Relaxed structures from a DFT study of BF2 adsorbed on Mo(321)

They can include metastable forms and reference structures, such as a clean host or a free molecule. Learned potentials proposed many of the starting structures, and made any amorphous part.

A slab (BF2Mo66), relaxed in rev-vdW-DF2 with the first 30 atoms held:
69
Lattice="9.9571 0 0 -1.9914 11.1768 0 0 0 25" pbc="T T F"
Mo 0 0 6
Mo 7.966 1.863 6
Mo 5.974 3.726 6
Mo 3.983 5.588 6
Mo 1.991 7.451 6
Mo 0 9.314 6
Mo 2.987 0.532 6.841
Mo 0.996 2.395 6.841
Mo 8.961 4.258 6.841
Mo 6.97 6.121 6.841
Mo 4.978 7.983 6.841
Mo 2.987 9.846 6.841
Mo 5.974 1.065 7.683
Mo 3.983 2.927 7.683
Mo 1.991 4.79 7.683
Mo 0 6.653 7.683
Mo 7.966 8.516 7.683
Mo 5.974 10.379 7.683
Mo 8.961 1.597 8.525
Mo 6.97 3.46 8.525
Mo 4.978 5.322 8.525
Mo 2.987 7.185 8.525
Mo 0.996 9.048 8.525
Mo -0.996 10.911 8.525
Mo 3.983 0.266 9.366
Mo 1.991 2.129 9.366
Mo 0 3.992 9.366
Mo 7.966 5.854 9.366
Mo 5.974 7.717 9.366
Mo 3.983 9.58 9.366
Mo 6.991 0.789 10.214
Mo 4.996 2.656 10.214
Mo 3.007 4.519 10.223
Mo 1.014 6.379 10.223
Mo -0.976 8.235 10.189
Mo 6.994 10.103 10.216
Mo 0.038 1.308 11.066
Mo 8.004 3.169 11.068
Mo 6.016 5.031 11.068
Mo 4.026 6.894 11.071
Mo 2.04 8.748 11.074
Mo 0.044 10.61 11.08
Mo 3.023 1.837 11.902
Mo 1.033 3.695 11.904
Mo -0.951 5.563 11.916
Mo 7.013 7.438 11.906
Mo 5.016 9.295 11.906
Mo 3.021 11.153 11.908
Mo 7.976 0.523 12.771
Mo 5.997 2.384 12.765
Mo 4.01 4.246 12.779
Mo 2.024 6.091 12.802
Mo 0.027 7.982 12.817
Mo 7.98 9.836 12.763
Mo 0.947 1.091 13.484
Mo 8.926 2.942 13.495
Mo 6.955 4.809 13.484
Mo 4.979 6.662 13.475
Mo 2.983 8.507 13.5
Mo 0.946 10.416 13.492
Mo 3.954 1.571 14.215
Mo 1.964 3.428 14.235
Mo 0.043 5.251 14.246
Mo 7.895 7.205 14.236
Mo 5.976 9.035 14.228
Mo 3.979 10.913 14.213
B 0.894 7.63 14.885
F 1.933 8.224 15.633
F 0.207 6.82 15.909

A slab (BF2Mo66), relaxed in rev-vdW-DF2 with the first 30 atoms held:
69
Lattice="9.9571 0 0 -1.9914 11.1768 0 0 0 25" pbc="T T F"
Mo 0 0 6
Mo 7.966 1.863 6
Mo 5.974 3.726 6
Mo 3.983 5.588 6
Mo 1.991 7.451 6
Mo 0 9.314 6
Mo 2.987 0.532 6.841
Mo 0.996 2.395 6.841
Mo 8.961 4.258 6.841
Mo 6.97 6.121 6.841
Mo 4.978 7.983 6.841
Mo 2.987 9.846 6.841
Mo 5.974 1.065 7.683
Mo 3.983 2.927 7.683
Mo 1.991 4.79 7.683
Mo 0 6.653 7.683
Mo 7.966 8.516 7.683
Mo 5.974 10.379 7.683
Mo 8.961 1.597 8.525
Mo 6.97 3.46 8.525
Mo 4.978 5.322 8.525
Mo 2.987 7.185 8.525
Mo 0.996 9.048 8.525
Mo -0.996 10.911 8.525
Mo 3.983 0.266 9.366
Mo 1.991 2.129 9.366
Mo 0 3.992 9.366
Mo 7.966 5.854 9.366
Mo 5.974 7.717 9.366
Mo 3.983 9.58 9.366
Mo 6.987 0.783 10.192
Mo 5.003 2.655 10.219
Mo 3.009 4.515 10.218
Mo 1.017 6.377 10.217
Mo -0.973 8.237 10.217
Mo 6.986 10.106 10.215
Mo 0.041 1.304 11.075
Mo 8.015 3.159 11.081
Mo 6.014 5.034 11.069
Mo 4.027 6.895 11.074
Mo 2.036 8.756 11.073
Mo 0.046 10.612 11.061
Mo 3.02 1.841 11.902
Mo 1.029 3.702 11.921
Mo -0.959 5.556 11.911
Mo 7.005 7.426 11.909
Mo 5.026 9.29 11.912
Mo 3.025 11.161 11.902
Mo 5.992 2.398 12.747
Mo 7.989 0.524 12.797
Mo 3.995 4.247 12.776
Mo 2.024 6.112 12.772
Mo 0.033 7.962 12.778
Mo 8.013 9.812 12.751
Mo 0.996 1.06 13.478
Mo 8.934 2.942 13.539
Mo 6.935 4.814 13.474
Mo 4.961 6.693 13.495
Mo 2.978 8.538 13.488
Mo 0.979 10.388 13.485
Mo 3.962 1.585 14.215
Mo 1.979 3.437 14.23
Mo -0.016 5.303 14.225
Mo 7.95 7.164 14.229
Mo 6.03 9.037 14.247
Mo 3.942 10.931 14.21
B 8.402 0.706 15.033
F 8.281 1.822 15.839
F 6.753 10.785 15.858

A slab (BF2Mo66), relaxed in rev-vdW-DF2 with the first 30 atoms held:
69
Lattice="9.9571 0 0 -1.9914 11.1768 0 0 0 25" pbc="T T F"
Mo 0 0 6
Mo 7.966 1.863 6
Mo 5.974 3.726 6
Mo 3.983 5.588 6
Mo 1.991 7.451 6
Mo 0 9.314 6
Mo 2.987 0.532 6.841
Mo 0.996 2.395 6.841
Mo 8.961 4.258 6.841
Mo 6.97 6.121 6.841
Mo 4.978 7.983 6.841
Mo 2.987 9.846 6.841
Mo 5.974 1.065 7.683
Mo 3.983 2.927 7.683
Mo 1.991 4.79 7.683
Mo 0 6.653 7.683
Mo 7.966 8.516 7.683
Mo 5.974 10.379 7.683
Mo 8.961 1.597 8.525
Mo 6.97 3.46 8.525
Mo 4.978 5.322 8.525
Mo 2.987 7.185 8.525
Mo 0.996 9.048 8.525
Mo -0.996 10.911 8.525
Mo 3.983 0.266 9.366
Mo 1.991 2.129 9.366
Mo 0 3.992 9.366
Mo 7.966 5.854 9.366
Mo 5.974 7.717 9.366
Mo 3.983 9.58 9.366
Mo 6.987 0.788 10.219
Mo 5 2.652 10.217
Mo 3.01 4.523 10.211
Mo 1.019 6.381 10.217
Mo -0.971 8.244 10.215
Mo 6.994 10.108 10.219
Mo 0.033 1.304 11.065
Mo 8.004 3.161 11.075
Mo 6.013 5.028 11.067
Mo 4.025 6.896 11.068
Mo 2.034 8.76 11.074
Mo 0.044 10.619 11.072
Mo 3.001 1.862 11.87
Mo 1.036 3.712 11.902
Mo -0.959 5.566 11.901
Mo 7.011 7.429 11.902
Mo 5.018 9.298 11.907
Mo 3.017 11.167 11.92
Mo 7.991 0.506 12.782
Mo 5.994 2.371 12.778
Mo 4.009 4.238 12.767
Mo 2.017 6.101 12.77
Mo 0.032 7.97 12.774
Mo 7.995 9.827 12.767
Mo 0.981 1.105 13.46
Mo 8.925 2.953 13.484
Mo 6.935 4.805 13.478
Mo 4.953 6.67 13.48
Mo 2.969 8.537 13.476
Mo 0.978 10.383 13.506
Mo 3.911 1.586 14.243
Mo 1.985 3.431 14.237
Mo -0.025 5.294 14.214
Mo 7.952 7.155 14.217
Mo 5.966 9.016 14.226
Mo 4.004 10.844 14.273
B 4.073 0.041 15.939
F 3.358 10.911 16.491
F 1.11 10.722 16.716

A slab (BF2Mo66), relaxed in rev-vdW-DF2 with the first 30 atoms held:
69
Lattice="9.9571 0 0 -1.9914 11.1768 0 0 0 25" pbc="T T F"
Mo 0 0 6
Mo 7.966 1.863 6
Mo 5.974 3.726 6
Mo 3.983 5.588 6
Mo 1.991 7.451 6
Mo 0 9.314 6
Mo 2.987 0.532 6.841
Mo 0.996 2.395 6.841
Mo 8.961 4.258 6.841
Mo 6.97 6.121 6.841
Mo 4.978 7.983 6.841
Mo 2.987 9.846 6.841
Mo 5.974 1.065 7.683
Mo 3.983 2.927 7.683
Mo 1.991 4.79 7.683
Mo 0 6.653 7.683
Mo 7.966 8.516 7.683
Mo 5.974 10.379 7.683
Mo 8.961 1.597 8.525
Mo 6.97 3.46 8.525
Mo 4.978 5.322 8.525
Mo 2.987 7.185 8.525
Mo 0.996 9.048 8.525
Mo -0.996 10.911 8.525
Mo 3.983 0.266 9.366
Mo 1.991 2.129 9.366
Mo 0 3.992 9.366
Mo 7.966 5.854 9.366
Mo 5.974 7.717 9.366
Mo 3.983 9.58 9.366
Mo 6.993 0.786 10.217
Mo 4.999 2.655 10.217
Mo 3.01 4.513 10.217
Mo 1.011 6.38 10.218
Mo -0.973 8.235 10.201
Mo 6.992 10.102 10.219
Mo 0.039 1.305 11.063
Mo 8.003 3.17 11.072
Mo 6.019 5.032 11.076
Mo 4.025 6.888 11.065
Mo 2.039 8.752 11.07
Mo 0.041 10.613 11.071
Mo 3.024 1.836 11.905
Mo 1.037 3.692 11.902
Mo -0.956 5.57 11.921
Mo 7.015 7.427 11.906
Mo 5.001 9.291 11.91
Mo 3.025 11.159 11.91
Mo 7.96 9.833 12.744
Mo 7.978 0.524 12.776
Mo 6.002 2.383 12.77
Mo 4.017 4.237 12.779
Mo 2.032 6.081 12.758
Mo 0.041 7.988 12.815
Mo 0.953 1.078 13.478
Mo 8.944 2.945 13.483
Mo 6.944 4.832 13.503
Mo 4.976 6.667 13.483
Mo 2.974 8.512 13.486
Mo 0.949 10.381 13.5
Mo 3.957 1.561 14.218
Mo 1.97 3.421 14.23
Mo 0.01 5.265 14.221
Mo 5.941 9.035 14.213
Mo 3.957 10.894 14.225
Mo 7.979 7.178 14.268
B 0.261 8.232 15.082
F 1.359 7.959 15.859
F -0.845 8.461 15.946

A slab (BF2Mo66), relaxed in rev-vdW-DF2 with the first 30 atoms held:
69
Lattice="9.9571 0 0 -1.9914 11.1768 0 0 0 25" pbc="T T F"
Mo 0 0 6
Mo 7.966 1.863 6
Mo 5.974 3.726 6
Mo 3.983 5.588 6
Mo 1.991 7.451 6
Mo 0 9.314 6
Mo 2.987 0.532 6.841
Mo 0.996 2.395 6.841
Mo 8.961 4.258 6.841
Mo 6.97 6.121 6.841
Mo 4.978 7.983 6.841
Mo 2.987 9.846 6.841
Mo 5.974 1.065 7.683
Mo 3.983 2.927 7.683
Mo 1.991 4.79 7.683
Mo 0 6.653 7.683
Mo 7.966 8.516 7.683
Mo 5.974 10.379 7.683
Mo 8.961 1.597 8.525
Mo 6.97 3.46 8.525
Mo 4.978 5.322 8.525
Mo 2.987 7.185 8.525
Mo 0.996 9.048 8.525
Mo -0.996 10.911 8.525
Mo 3.983 0.266 9.366
Mo 1.991 2.129 9.366
Mo 0 3.992 9.366
Mo 7.966 5.854 9.366
Mo 5.974 7.717 9.366
Mo 3.983 9.58 9.366
Mo 6.992 0.793 10.218
Mo 5.003 2.654 10.216
Mo 3.009 4.514 10.218
Mo 1.014 6.376 10.214
Mo -0.974 8.244 10.216
Mo 6.993 10.104 10.217
Mo 0.041 1.303 11.069
Mo 8.005 3.17 11.067
Mo 6.015 5.029 11.072
Mo 4.024 6.893 11.07
Mo 2.03 8.75 11.072
Mo 0.04 10.619 11.069
Mo 3.03 1.843 11.906
Mo 1.023 3.705 11.901
Mo -0.969 5.577 11.886
Mo 7.009 7.432 11.904
Mo 5.013 9.292 11.905
Mo 3.022 11.157 11.911
Mo 7.987 0.519 12.771
Mo 6.001 2.385 12.771
Mo 4.018 4.243 12.771
Mo 2.009 6.087 12.784
Mo 0.021 7.959 12.766
Mo 7.987 9.829 12.772
Mo 0.963 1.072 13.477
Mo 8.95 2.961 13.474
Mo 6.962 4.821 13.479
Mo 4.947 6.677 13.478
Mo 2.949 8.532 13.482
Mo 0.962 10.402 13.483
Mo 3.949 1.591 14.228
Mo 7.963 7.16 14.21
Mo 5.939 9.027 14.219
Mo 3.967 10.879 14.216
Mo 1.919 3.448 14.26
Mo 0.053 5.299 14.31
B 0.982 4.203 16.28
F 0.163 5.263 16.683
F 1.4 3.478 17.317
